Relaxed structures: Fd-3m CoCr2O4(110) on R-3m Ba3Nb2O8(01-12)

1 cell of CoCr2O4(110) on 1 of Ba3Nb2O8(01-12), with [1-10] along [2-1-10]; the film is strained by +2.3% and −4.7% in the plane and +1.7% along its normal. The learned potential PET-MAD placed the film on the substrate, for up to three pairs of terminations. DFT then relaxed up to 6 Å on each side of the interface, with the rest of the substrate held and the rest of the film rigid, and the same atoms of each slab alone.

The interface (12 Ba, 14 Co, 28 Cr, 8 Nb and 88 O atoms), relaxed in r2SCAN+rVV10:
150
Lattice="6.0061 0 0 0 7.9162 0 0 0 53.76" pbc="T T F"
O 5.458 5.894 6.639
Ba 3.135 4.947 7.215
O 5.462 0.85 7.607
Nb 5.957 7.051 7.973
O 1.791 6.821 8.441
O 1.66 3.398 8.804
O 4.47 3.591 8.936
Ba 3.26 1.135 9.083
O 4.791 6.671 9.384
Nb 0.084 3.256 9.788
O 5.942 1.651 10.686
Ba 3.021 5.156 10.831
O 0.237 4.549 11.104
O 2.933 7.822 11.44
Ba 6.002 7.215 11.796
O 3.044 2.883 11.996
Nb 3.003 1.216 12.761
O 1.495 5.683 13.473
O 4.511 5.683 13.473
Ba 0 3.359 13.646
O 1.495 1.036 13.818
O 4.511 1.036 13.818
Nb 3.003 5.503 14.53
O 3.003 3.849 15.336
Ba 0 7.45 15.51
O 3.003 6.827 15.822
O 0 2.17 16.145
Ba 3.003 1.547 16.457
O 0 5.148 16.631
Nb 0 3.494 17.437
O 1.508 0.045 18.149
O 4.498 0.045 18.149
Ba 3.003 5.638 18.321
O 1.508 3.314 18.494
O 4.498 3.314 18.494
Nb 0 7.781 19.206
O 0.011 6.108 19.94
Ba 2.978 1.818 20.24
O 0.063 1.168 20.552
O 3.088 4.42 20.851
Ba 5.928 3.853 21.153
O 3.112 7.339 21.158
Nb 2.935 5.767 22.11
O 1.228 5.553 22.791
Ba 5.915 7.83 22.839
O 4.347 2.14 22.969
O 1.577 2.486 23.182
O 4.433 5.566 23.184
Nb 2.987 1.821 24.181
O 2.639 7.905 24.166
Ba 5.923 4.114 24.717
O 4.354 2.052 25.778
O 1.382 5.947 25.786
O 1.624 1.963 25.893
Cr 1.678 7.689 25.917
Cr 0.071 2.057 27.231
O 0.292 0.069 27.284
O 2.916 0.095 27.318
Cr 3.065 2.131 27.266
O 5.977 3.945 27.381
O 3.209 4.004 27.439
Co 1.612 4.993 27.397
Co 4.607 7.298 27.699
O 4.601 2.014 28.546
O 1.536 2.015 28.58
Cr 4.606 4.019 28.742
Cr 1.586 0.094 28.831
O 4.609 5.964 29.013
O 1.594 6.062 29.037
O 0.264 0.057 30.297
O 2.926 0.06 30.291
Co 4.6 1.1 30.288
Co 1.595 3.051 30.262
O 3.278 4.054 30.305
O 5.929 4.055 30.303
Cr 0.104 6.001 30.326
Cr 3.096 6.001 30.321
O 4.604 5.96 31.63
O 1.601 6.076 31.631
Cr 1.601 0.081 31.781
Cr 4.604 4.038 31.783
O 1.601 2.002 31.933
O 4.604 2.117 31.933
O 0.253 0.139 33.275
O 2.949 0.139 33.275
Cr 0.1 2.059 33.275
Cr 3.102 2.06 33.275
O 3.256 3.98 33.274
O 5.953 3.979 33.275
Co 1.601 5.023 33.275
Co 4.604 7.014 33.274
O 1.601 2.002 34.616
O 4.604 2.118 34.617
Cr 1.601 0.08 34.769
Cr 4.604 4.039 34.767
O 4.604 5.96 34.919
O 1.601 6.075 34.919
O 0.253 0.022 36.26
O 2.95 0.021 36.261
Co 4.604 1.065 36.261
Co 1.601 3.056 36.26
O 3.256 4.097 36.261
O 5.952 4.098 36.261
Cr 0.099 6.018 36.261
Cr 3.103 6.017 36.261
O 4.604 5.96 37.602
O 1.601 6.076 37.603
Cr 1.601 0.081 37.753
Cr 4.604 4.038 37.755
O 1.601 2.002 37.905
O 4.604 2.117 37.905
O 0.253 0.139 39.247
O 2.949 0.139 39.247
Cr 0.1 2.059 39.247
Cr 3.102 2.06 39.247
O 3.256 3.98 39.246
O 5.953 3.979 39.247
Co 1.601 5.023 39.247
Co 4.604 7.014 39.246
O 1.601 2.002 40.588
O 4.604 2.118 40.589
Cr 1.601 0.08 40.741
Cr 4.604 4.039 40.739
O 4.604 5.96 40.891
O 1.601 6.075 40.891
O 0.239 0.033 42.22
O 2.963 0.033 42.219
Co 1.601 3.138 42.182
O 3.291 4.079 42.244
O 5.917 4.079 42.244
Cr 0.11 5.991 42.228
Cr 3.092 5.99 42.229
Co 4.604 1.128 42.261
O 4.605 5.98 43.537
Cr 1.601 0.073 43.647
O 1.601 6.088 43.579
O 1.602 1.985 43.778
Cr 4.606 4.091 43.897
O 4.606 2.091 44.026
Co 4.606 7.228 44.919
Cr 0.239 2.187 45.137
Cr 2.966 2.187 45.135
O 0.211 0.218 45.18
O 2.995 0.217 45.179
O 0.015 3.994 45.186
O 3.19 3.994 45.186
Co 1.603 5.098 45.518
Cr 1.605 0.019 46.542
O 1.603 1.887 46.54
O 1.6 6.271 47.018

The strained slab of Fd-3m CoCr2O4(110) alone (14 Co, 28 Cr and 56 O atoms), relaxed in r2SCAN+rVV10:
98
Lattice="6.0061 0 0 0 7.9162 0 0 0 34.56" pbc="T T F"
O 1.715 6.135 6.73
Cr 1.715 7.835 7.008
O 1.715 1.979 7.072
Co 1.715 5.059 8.252
O 0.379 0.159 8.357
O 3.052 0.159 8.357
Cr 0.321 2.198 8.364
Cr 3.109 2.198 8.364
O 0.113 4.03 8.446
O 3.317 4.03 8.446
Co 4.718 7.266 8.642
O 4.718 2.089 9.572
O 1.715 2.036 9.703
Cr 4.718 4.078 9.749
Cr 1.715 0.095 9.874
O 4.718 6.003 10.039
O 1.715 6.073 10.017
O 0.379 0.075 11.32
O 3.051 0.074 11.321
Co 4.718 1.142 11.285
Co 1.715 3.117 11.344
O 0.034 4.081 11.323
O 3.397 4.081 11.323
Cr 0.218 6.023 11.336
Cr 3.212 6.023 11.336
O 4.718 5.978 12.649
O 1.715 6.094 12.65
Cr 1.715 0.099 12.8
Cr 4.718 4.056 12.802
O 1.715 2.021 12.953
O 4.718 2.135 12.953
O 0.366 0.157 14.294
O 3.063 0.158 14.294
Cr 0.214 2.077 14.294
Cr 3.216 2.078 14.294
O 0.061 3.998 14.294
O 3.37 3.998 14.294
Co 1.715 5.041 14.295
Co 4.717 7.032 14.293
O 1.715 2.02 15.635
O 4.718 2.136 15.636
Cr 1.715 0.098 15.788
Cr 4.718 4.057 15.786
O 4.718 5.979 15.939
O 1.715 6.093 15.938
O 0.367 0.04 17.28
O 3.064 0.04 17.28
Co 4.718 1.083 17.281
Co 1.714 3.074 17.279
O 0.06 4.116 17.28
O 3.369 4.115 17.28
Cr 0.213 6.036 17.28
Cr 3.217 6.035 17.28
O 4.718 5.978 18.621
O 1.715 6.094 18.622
Cr 1.715 0.099 18.772
Cr 4.718 4.056 18.774
O 1.715 2.021 18.925
O 4.718 2.135 18.924
O 0.366 0.157 20.267
O 3.063 0.158 20.266
Cr 0.214 2.077 20.266
Cr 3.216 2.078 20.266
O 0.061 3.998 20.266
O 3.37 3.998 20.266
Co 1.715 5.041 20.267
Co 4.717 7.032 20.265
O 1.715 2.02 21.607
O 4.718 2.136 21.608
Cr 1.715 0.098 21.76
Cr 4.718 4.057 21.758
O 4.718 5.979 21.911
O 1.715 6.093 21.91
O 0.353 0.051 23.239
O 3.077 0.051 23.239
Co 1.715 3.156 23.201
Cr 0.224 6.009 23.248
Cr 3.206 6.008 23.249
Co 4.718 1.146 23.28
O 0.025 4.097 23.263
O 3.405 4.097 23.264
O 4.718 5.998 24.556
O 1.715 6.106 24.598
Cr 1.715 0.091 24.666
O 1.716 2.004 24.798
Cr 4.719 4.109 24.916
O 4.72 2.109 25.046
Co 4.72 7.246 25.938
O 0.325 0.236 26.2
O 3.109 0.235 26.199
Cr 0.353 2.206 26.156
Cr 3.08 2.205 26.154
O 0.129 4.012 26.205
O 3.304 4.012 26.205
Co 1.716 5.116 26.538
Cr 1.718 0.037 27.561
O 1.717 1.905 27.559
O 1.714 6.29 28.038
